Relaxed structures: MgTiO3

In MgTiO3, one Ti atom in 8 was replaced by Cd or W. All runs used one cell of 40 atoms, in which the atoms and the lattice relaxed.

MgTiO3 (R3c), relaxed in optPBE-vdW (VASP):
{"group": "R3c", "cell": {"a": 5.115, "c": 13.9}, "sites": [["Mg", "6a", 0, 0, 0.4991], ["O", "18b", 0.0129, 0.3745, 0.0593], ["Ti", "6a", 0, 0, 0.2847]]}

Cd substituting for Ti in MgTiO3 (R3c), 1 in 8, spin-polarized, relaxed in r2SCAN (VASP):
{"group": "R3", "cell": {"a": 10.198, "c": 13.883}, "sites": [["Cd", "3a", 0, 0, 0.7894], ["Mg", "3a", 0, 0, 0.4971], ["Mg", "3a", 0, 0, 0.9979], ["Mg", "9b", 0.0046, 0.5012, 0.9969], ["Mg", "9b", 0.1674, 0.3366, 0.8321], ["O", "9b", 0.0182, 0.3455, 0.7277], ["O", "9b", 0.0202, 0.6724, 0.2226], ["O", "9b", 0.0227, 0.8245, 0.7236], ["O", "9b", 0.0231, 0.1737, 0.2251], ["O", "9b", 0.1529, 0.6715, 0.726], ["O", "9b", 0.1563, 0.4814, 0.2273], ["O", "9b", 0.1593, 0.1433, 0.3908], ["O", "9b", 0.164, 0.0068, 0.9001], ["Ti", "3a", 0, 0, 0.2847], ["Ti", "9b", 0.0041, 0.5036, 0.2846], ["Ti", "9b", 0.1667, 0.8327, 0.1178]]}

Cd substituting for Ti in MgTiO3 (R3c), 1 in 8, spin-polarized, relaxed in PBEsol (VASP):
{"group": "R3", "cell": {"a": 10.203, "c": 13.835}, "sites": [["Cd", "3a", 0, 0, 0.7901], ["Mg", "3a", 0, 0, 0.4973], ["Mg", "3a", 0, 0, 0.999], ["Mg", "9b", 0.0042, 0.5013, 0.998], ["Mg", "9b", 0.1677, 0.3365, 0.8326], ["O", "9b", 0.0192, 0.3468, 0.727], ["O", "9b", 0.0214, 0.672, 0.2221], ["O", "9b", 0.0241, 0.8263, 0.7235], ["O", "9b", 0.0242, 0.1736, 0.2247], ["O", "9b", 0.1517, 0.6707, 0.7259], ["O", "9b", 0.1552, 0.4805, 0.2267], ["O", "9b", 0.1597, 0.1422, 0.3902], ["O", "9b", 0.1643, 0.0074, 0.9007], ["Ti", "3a", 0, 0, 0.2843], ["Ti", "9b", 0.0062, 0.5053, 0.2853], ["Ti", "9b", 0.1665, 0.8326, 0.1175]]}

Cd substituting for Ti in MgTiO3 (R3c), 1 in 8, spin-polarized, relaxed in optPBE-vdW (VASP):
{"group": "R3", "cell": {"a": 10.305, "c": 14.056}, "sites": [["Cd", "3a", 0, 0, 0.7886], ["Mg", "3a", 0, 0, 0.4967], ["Mg", "3a", 0, 0, 0.9974], ["Mg", "9b", 0.0045, 0.5013, 0.9973], ["Mg", "9b", 0.167, 0.3364, 0.8319], ["O", "9b", 0.017, 0.3453, 0.7283], ["O", "9b", 0.0195, 0.6718, 0.2223], ["O", "9b", 0.0226, 0.1732, 0.2256], ["O", "9b", 0.0238, 0.8239, 0.7232], ["O", "9b", 0.1534, 0.67, 0.7266], ["O", "9b", 0.1567, 0.4823, 0.2277], ["O", "9b", 0.16, 0.1436, 0.391], ["O", "9b", 0.1651, 0.0071, 0.901], ["Ti", "3a", 0, 0, 0.2835], ["Ti", "9b", 0.0063, 0.5058, 0.2841], ["Ti", "9b", 0.1664, 0.8325, 0.1167]]}

W substituting for Ti in MgTiO3 (R3c), 1 in 8, spin-polarized, relaxed in r2SCAN (VASP):
{"group": "R3", "cell": {"a": 10.159, "c": 13.78}, "sites": [["Mg", "3a", 0, 0, 0.0052], ["Mg", "3a", 0, 0, 0.4985], ["Mg", "9b", 0.0023, 0.4999, 0.9979], ["Mg", "9b", 0.168, 0.3365, 0.8322], ["O", "9b", 0.0202, 0.8439, 0.7223], ["O", "9b", 0.0204, 0.6743, 0.2243], ["O", "9b", 0.0211, 0.3473, 0.7257], ["O", "9b", 0.0213, 0.1732, 0.2254], ["O", "9b", 0.1522, 0.673, 0.7257], ["O", "9b", 0.1531, 0.4786, 0.2252], ["O", "9b", 0.1588, 0.0127, 0.8926], ["O", "9b", 0.1591, 0.145, 0.3917], ["Ti", "3a", 0, 0, 0.2857], ["Ti", "9b", 0.0053, 0.5052, 0.2877], ["Ti", "9b", 0.1672, 0.8326, 0.1189], ["W", "3a", 0, 0, 0.7947]]}

W substituting for Ti in MgTiO3 (R3c), 1 in 8, spin-polarized, relaxed in PBEsol (VASP):
{"group": "R3", "cell": {"a": 10.166, "c": 13.72}, "sites": [["Mg", "3a", 0, 0, 0.0068], ["Mg", "3a", 0, 0, 0.5005], ["Mg", "9b", 0.0021, 0.4997, 0.9985], ["Mg", "9b", 0.169, 0.3383, 0.833], ["O", "9b", 0.0205, 0.847, 0.7228], ["O", "9b", 0.0208, 0.6737, 0.2244], ["O", "9b", 0.0226, 0.1728, 0.2251], ["O", "9b", 0.023, 0.3493, 0.7249], ["O", "9b", 0.1507, 0.6729, 0.7252], ["O", "9b", 0.1522, 0.4768, 0.225], ["O", "9b", 0.159, 0.1443, 0.3916], ["O", "9b", 0.1594, 0.0144, 0.89], ["Ti", "3a", 0, 0, 0.286], ["Ti", "9b", 0.004, 0.5043, 0.288], ["Ti", "9b", 0.1679, 0.832, 0.1193], ["W", "3a", 0, 0, 0.7956]]}

W substituting for Ti in MgTiO3 (R3c), 1 in 8, spin-polarized, relaxed in optPBE-vdW (VASP):
{"group": "R3", "cell": {"a": 10.261, "c": 13.915}, "sites": [["Mg", "3a", 0, 0, 0.0057], ["Mg", "3a", 0, 0, 0.4997], ["Mg", "9b", 0.0019, 0.4997, 0.9978], ["Mg", "9b", 0.1691, 0.3382, 0.8322], ["O", "9b", 0.0192, 0.8456, 0.7235], ["O", "9b", 0.0194, 0.6734, 0.225], ["O", "9b", 0.0209, 0.1725, 0.2258], ["O", "9b", 0.0213, 0.348, 0.7255], ["O", "9b", 0.152, 0.6725, 0.7259], ["O", "9b", 0.1535, 0.4783, 0.2256], ["O", "9b", 0.1592, 0.0129, 0.8904], ["O", "9b", 0.1594, 0.1459, 0.3922], ["Ti", "3a", 0, 0, 0.2851], ["Ti", "9b", 0.0042, 0.5044, 0.287], ["Ti", "9b", 0.1678, 0.3357, 0.1183], ["W", "3a", 0, 0, 0.7952]]}
